Relaxed crystal structures

Cu3GeS4 (Pmn21), relaxed in r2SCAN:
{"group": "Pmn2_1", "cell": {"a": 7.339, "b": 6.379, "c": 6.143}, "sites": [["Cu", "4b", 0.25, 0.1687, 0], ["Cu", "2a", 0, 0.3405, 0.4997], ["Ge", "2a", 0, 0.6669, 0.9949], ["S", "2a", 0, 0.3354, 0.8677], ["S", "2a", 0, 0.671, 0.3629], ["S", "4b", 0.2494, 0.8342, 0.8691]]}
